Relaxed structures: Fd-3m C(100) on Cmce Bi2TeO6(010)

5 cells of C(100) on 1 of Bi2TeO6(010), with [031] along [100]; the film is strained by −4.5% and −4.7% in the plane and +0.9% along its normal. The learned potential PET-MAD placed the film on the substrate, for up to three pairs of terminations. DFT then relaxed up to 6 Å on each side of the interface, with the rest of the substrate held and the rest of the film rigid, and the same atoms of each slab alone.

The interface (Bi12C80H10O36Te6), relaxed in r2SCAN+rVV10:
144
Lattice="5.362 0 0 0 5.3732 0 0 0 53.76" pbc="T T F"
O 1.271 0.973 6.748
O 3.954 1.718 6.746
Bi 2.907 0.309 7.797
Bi 0.225 2.377 7.805
O 5.21 0.562 9.07
O 2.529 2.119 9.073
O 4.227 3.772 10.389
O 1.545 4.286 10.388
Te 5.325 0.004 10.879
Te 2.643 2.679 10.88
O 3.744 1.099 11.346
O 1.063 1.587 11.343
O 2.681 3.08 12.716
O 0 4.98 12.716
Bi 0 2.739 13.731
Bi 2.681 5.321 13.731
O 1.341 1.343 15.037
O 4.021 1.343 15.037
O 1.341 4.03 14.998
O 4.021 4.03 14.998
Bi 0 0.052 16.304
Bi 2.681 2.635 16.304
O 2.681 0.393 17.318
O 0 2.293 17.318
O 1.341 4.03 18.698
O 4.021 4.03 18.698
Te 2.681 0 19.14
Te 0 2.687 19.14
O 1.341 1.343 19.582
O 4.021 1.343 19.582
O 0 3.08 20.962
O 2.681 4.98 20.962
Bi 2.681 2.739 21.976
Bi 0 5.321 21.976
O 1.341 4.03 23.244
O 4.021 4.03 23.244
O 1.341 1.343 23.282
O 4.021 1.343 23.282
Bi 2.681 0.052 24.55
Bi 0 2.635 24.55
O 0 0.393 25.564
O 2.681 2.293 25.564
O 4.301 3.786 26.984
O 1.615 4.276 26.989
Te 0.03 0.007 27.4
Te 2.708 2.693 27.387
O 3.827 1.116 27.818
O 1.123 1.622 27.808
O 2.827 3.125 29.218
O 0.074 4.975 29.229
Bi 4.91 2.848 30.057
Bi 2.233 0.481 30.767
O 3.919 4.356 31.341
O 1.645 3.025 31.452
C 4.839 2.048 32.504
C 3.419 1.313 32.592
C 1.954 3.233 32.624
C 4.534 4.561 32.567
C 0.677 5.28 32.553
C 3.714 0.116 33.436
C 0.366 1.122 33.368
C 2.612 2.228 33.433
C 4.707 3.293 33.392
C 1.481 4.365 33.408
C 1.478 1.669 34.274
C 3.638 2.815 34.348
C 0.432 3.782 34.339
C 2.591 4.922 34.285
C 4.732 0.615 34.386
C 2.036 0.611 35.19
C 4.186 1.703 35.237
C 0.97 2.74 35.22
C 3.102 3.856 35.228
C 5.264 4.895 35.239
C 0.975 0.07 36.118
C 3.106 1.156 36.115
C 5.257 2.223 36.131
C 2.036 3.299 36.121
C 4.181 4.376 36.13
C 3.647 0.075 37.021
C 0.43 1.15 37.021
C 2.575 2.224 37.021
C 4.719 3.299 37.021
C 1.502 4.374 37.021
C 4.719 0.612 37.919
C 1.502 1.687 37.919
C 3.647 2.762 37.919
C 0.43 3.836 37.919
C 2.575 4.911 37.919
C 2.038 0.612 38.818
C 4.183 1.687 38.818
C 0.966 2.762 38.818
C 3.111 3.836 38.818
C 5.255 4.911 38.818
C 0.966 0.075 39.716
C 3.111 1.15 39.716
C 5.255 2.224 39.716
C 2.038 3.299 39.716
C 4.183 4.374 39.716
C 3.647 0.075 40.614
C 0.43 1.15 40.614
C 2.575 2.224 40.614
C 4.719 3.299 40.614
C 1.502 4.374 40.614
C 4.719 0.612 41.512
C 1.502 1.687 41.512
C 3.647 2.762 41.512
C 0.43 3.836 41.512
C 2.575 4.911 41.512
C 2.039 0.613 42.407
C 4.184 1.687 42.407
C 0.967 2.762 42.407
C 3.111 3.837 42.407
C 5.256 4.911 42.407
C 0.967 0.075 43.305
C 3.111 1.15 43.305
C 5.256 2.225 43.305
C 2.039 3.3 43.305
C 4.184 4.374 43.305
C 3.649 0.076 44.197
C 0.432 1.151 44.197
C 2.577 2.226 44.197
C 4.722 3.3 44.197
C 1.504 4.375 44.197
C 4.723 0.615 45.104
C 1.505 1.69 45.104
C 3.65 2.764 45.104
C 0.433 3.839 45.104
C 2.578 4.914 45.104
C 1.917 0.553 45.95
C 4.062 1.627 45.95
C 0.845 2.702 45.95
C 2.99 3.777 45.95
C 5.135 4.851 45.95
H 1.012 0.1 46.181
H 3.157 1.175 46.181
H 5.302 2.249 46.181
H 2.085 3.324 46.181
H 4.229 4.399 46.181
H 2.204 0.69 47.001
H 4.349 1.764 47.001
H 1.131 2.839 47.001
H 3.276 3.913 47.001
H 0.059 4.988 47.001

The strained slab of Fd-3m C(100) alone (C80H10), relaxed in r2SCAN+rVV10:
90
Lattice="5.362 0 0 0 5.3732 0 0 0 28" pbc="T T F"
C 2.03 3.239 6.704
C 3.623 1.375 6.923
C 4.857 1.982 6.916
C 4.669 4.558 6.915
C 0.539 5.173 6.93
C 3.752 0.09 7.633
C 0.416 1.085 7.634
C 2.638 2.256 7.581
C 4.76 3.268 7.641
C 1.532 4.292 7.573
C 1.548 1.638 8.477
C 2.621 4.897 8.472
C 3.665 2.81 8.585
C 0.496 3.73 8.582
C 4.767 0.583 8.669
C 2.086 0.581 9.401
C 1.028 2.696 9.45
C 4.219 1.685 9.481
C 3.139 3.844 9.455
C 5.313 4.856 9.483
C 1.023 0.043 10.348
C 3.146 1.127 10.347
C 5.303 2.196 10.365
C 2.081 3.272 10.351
C 4.226 4.347 10.365
C 3.693 0.048 11.253
C 0.476 1.123 11.253
C 2.621 2.198 11.253
C 4.766 3.272 11.253
C 1.549 4.347 11.253
C 4.766 0.586 12.151
C 1.549 1.66 12.151
C 3.693 2.735 12.151
C 0.476 3.809 12.151
C 2.621 4.884 12.151
C 2.085 0.586 13.049
C 4.23 1.66 13.049
C 1.012 2.735 13.049
C 3.157 3.809 13.049
C 5.302 4.884 13.049
C 1.012 0.048 13.948
C 3.157 1.123 13.948
C 5.302 2.198 13.948
C 2.085 3.272 13.948
C 4.23 4.347 13.948
C 3.693 0.048 14.846
C 0.476 1.123 14.846
C 2.621 2.198 14.846
C 4.766 3.272 14.846
C 1.549 4.347 14.846
C 4.766 0.586 15.744
C 1.549 1.66 15.744
C 3.693 2.735 15.744
C 0.476 3.809 15.744
C 2.621 4.884 15.744
C 2.086 0.586 16.639
C 4.23 1.661 16.639
C 1.013 2.735 16.639
C 3.158 3.81 16.639
C 5.303 4.884 16.639
C 1.013 0.049 17.537
C 3.158 1.123 17.537
C 5.303 2.198 17.537
C 2.085 3.273 17.537
C 4.23 4.347 17.537
C 3.696 0.05 18.429
C 0.478 1.124 18.429
C 2.623 2.199 18.429
C 4.768 3.274 18.429
C 1.551 4.348 18.429
C 4.769 0.588 19.336
C 1.552 1.663 19.336
C 3.697 2.738 19.336
C 0.48 3.812 19.336
C 2.624 4.887 19.336
C 1.964 0.526 20.182
C 4.109 1.601 20.182
C 0.891 2.675 20.182
C 3.036 3.75 20.182
C 5.181 4.825 20.182
H 1.059 0.073 20.413
H 3.204 1.148 20.413
H 5.348 2.223 20.413
H 2.131 3.297 20.413
H 4.276 4.372 20.413
H 2.25 0.663 21.233
H 4.395 1.738 21.233
H 1.178 2.812 21.233
H 3.323 3.887 21.233
H 0.105 4.962 21.233
